Relaxed structures: P42/mbc SeO2(100) on Fm-3m SrCl2(111)

1 cell of SeO2(100) on 2 of SrCl2(111), with [001] along [10-1]; the film is strained by +3.4% and −2.7% in the plane and +0.6% along its normal. The learned potential PET-MAD placed the film on the substrate, for up to three pairs of terminations. DFT then relaxed up to 6 Å on each side of the interface, with the rest of the substrate held and the rest of the film rigid, and the same atoms of each slab alone.

The interface (20 Cl, 40 O, 20 Se and 10 Sr atoms), relaxed in r2SCAN+rVV10:
90
Lattice="4.923 0 0 0 8.5269 0 0 0 56" pbc="T T F"
Cl 2.463 1.424 7.594
Cl 0.002 5.687 7.594
Sr 4.921 2.84 8.696
Sr 2.459 7.103 8.696
Cl 0.001 0.001 9.696
Cl 2.462 4.264 9.696
Cl 4.921 2.842 11.693
Cl 2.46 7.105 11.693
Sr 0 0 12.693
Sr 2.462 4.263 12.693
Cl 2.462 1.421 13.698
Cl 0 5.685 13.698
Cl 0 0 15.708
Cl 2.462 4.263 15.708
Sr 2.462 1.421 16.713
Sr 0 5.685 16.713
Cl 0 2.842 17.718
Cl 2.462 7.106 17.718
Cl 2.462 1.421 19.727
Cl 0 5.685 19.727
Sr 0 2.842 20.732
Sr 2.462 7.106 20.732
Cl 2.461 4.254 21.703
Cl 0 8.516 21.715
Cl 4.921 3.029 23.701
Cl 2.459 6.869 23.936
Sr 4.92 0.204 24.572
Sr 2.458 4.136 25.123
Cl 2.458 1.311 25.582
O 4.918 4.212 26.419
Cl 4.918 7.306 26.988
Se 4.917 4.048 28.05
O 1.231 2.759 28.106
O 3.676 2.763 28.103
O 2.455 5.357 28.08
Se 2.455 6.953 28.485
Se 2.455 2.641 29.422
O 2.456 1.024 29.609
O 1.238 6.894 29.834
O 3.672 6.894 29.834
Se 4.916 8.179 29.916
O 4.915 2.887 30.597
O 4.916 8.42 31.537
Se 4.914 3.189 32.205
O 1.224 4.494 32.206
O 3.678 4.491 32.205
O 2.453 1.864 32.495
Se 2.453 0.252 32.755
Se 2.452 4.559 33.52
O 2.454 6.154 33.808
O 1.226 0.213 34.08
O 3.678 0.213 34.081
Se 4.914 7.441 34.109
O 4.912 4.144 34.694
O 4.913 7.163 35.73
O 1.226 2.568 36.333
O 3.672 2.575 36.332
Se 4.914 3.865 36.312
O 2.449 5.21 36.61
Se 2.45 6.809 36.902
Se 2.45 2.527 37.658
O 2.449 0.93 37.939
O 3.678 6.847 38.223
O 1.227 6.85 38.228
Se 4.912 8.148 38.252
O 4.911 2.939 38.838
O 4.911 8.425 39.871
Se 4.91 3.222 40.458
O 1.225 4.519 40.492
O 3.679 4.526 40.491
O 2.447 1.849 40.751
Se 2.453 0.252 41.05
Se 2.452 4.559 41.815
O 2.454 6.154 42.103
O 1.224 0.239 42.363
O 3.675 0.235 42.376
Se 4.914 7.462 42.431
O 4.845 4.21 43.088
O 0.014 7.189 44.036
O 1.414 2.841 44.644
Se 0.096 4.092 44.698
O 2.665 5.221 45.041
O 3.96 2.652 45.105
Se 2.549 6.831 45.41
Se 2.478 2.641 46.085
O 2.416 1.036 46.294
O 1.208 6.705 46.537
O 3.675 6.897 46.783
Se 0.066 8.165 46.794
O 0.191 8.456 48.351

The strained slab of P42/mbc SeO2(100) alone (40 O and 20 Se atoms), relaxed in r2SCAN+rVV10:
60
Lattice="4.923 0 0 0 8.5269 0 0 0 35.84" pbc="T T F"
O 4.691 4.107 6.904
O 1.226 2.568 8.457
Se 4.82 3.818 8.459
O 3.693 2.35 8.716
O 2.494 5.227 8.907
Se 2.426 6.826 9.142
Se 2.341 2.476 9.833
O 0.914 6.825 10.079
O 2.215 0.862 10.18
Se 4.795 8.266 10.518
O 3.463 7.024 10.6
O 4.886 2.847 11.204
O 0.066 8.397 12.123
Se 4.909 3.15 12.802
O 1.228 4.455 12.832
O 3.68 4.465 12.849
O 2.456 1.806 13.11
Se 2.449 0.203 13.39
Se 2.448 4.51 14.154
O 2.45 6.105 14.443
O 1.222 0.164 14.714
O 3.674 0.164 14.715
Se 4.91 7.392 14.743
O 4.908 4.095 15.328
O 4.909 7.114 16.364
Se 4.91 3.816 16.946
O 1.222 2.518 16.967
O 3.668 2.526 16.966
O 2.445 5.161 17.244
Se 2.446 6.76 17.536
Se 2.446 2.478 18.293
O 2.445 0.881 18.573
O 1.223 6.801 18.862
O 3.674 6.798 18.857
Se 4.908 8.099 18.886
O 4.907 2.889 19.472
O 4.907 8.376 20.506
Se 4.906 3.173 21.092
O 1.221 4.47 21.126
O 3.675 4.477 21.125
O 2.443 1.8 21.385
Se 2.449 0.203 21.685
Se 2.448 4.51 22.449
O 2.45 6.105 22.738
O 1.22 0.19 22.997
O 3.671 0.186 23.01
Se 4.91 7.413 23.065
O 4.841 4.161 23.723
O 0.01 7.14 24.67
O 1.41 2.792 25.278
Se 0.092 4.043 25.332
O 3.956 2.603 25.739
O 2.661 5.171 25.675
Se 2.545 6.782 26.044
Se 2.474 2.592 26.719
O 2.412 0.987 26.928
O 1.204 6.655 27.171
O 3.671 6.848 27.417
Se 0.062 8.115 27.428
O 0.187 8.407 28.985
